Relaxed crystal structures

CuSbSe (C2/m), relaxed in r2SCAN+rVV10:
{"group": "C2/m", "cell": {"a": 10.967, "b": 4.099, "c": 6.855, "beta": 105.39}, "sites": [["Cu", "4i", 0.1788, 0, 0.4585], ["Sb", "4i", 0.1972, 0, 0.8555], ["Se", "4i", 0.4004, 0, 0.7125]]}

AgBiTe (C2/m), relaxed in r2SCAN+rVV10:
{"group": "C2/m", "cell": {"a": 11.061, "b": 4.612, "c": 7.607, "beta": 101.08}, "sites": [["Ag", "4i", 0.1745, 0, 0.4622], ["Bi", "4i", 0.1971, 0, 0.8757], ["Te", "4i", 0.4188, 0, 0.7143]]}

AgSbTe (C2/m), relaxed in rev-vdW-DF2:
{"group": "C2/m", "cell": {"a": 11.194, "b": 4.539, "c": 7.308, "beta": 100.69}, "sites": [["Ag", "4i", 0.1671, 0, 0.4741], ["Sb", "4i", 0.2068, 0, 0.8774], ["Te", "4i", 0.4241, 0, 0.7223]]}

CuSbTe (C2/m), relaxed in rev-vdW-DF2:
{"group": "C2/m", "cell": {"a": 11.455, "b": 4.282, "c": 7.01, "beta": 103.46}, "sites": [["Cu", "4i", 0.1866, 0, 0.4728], ["Sb", "4i", 0.2001, 0, 0.8646], ["Te", "4i", 0.4126, 0, 0.7045]]}
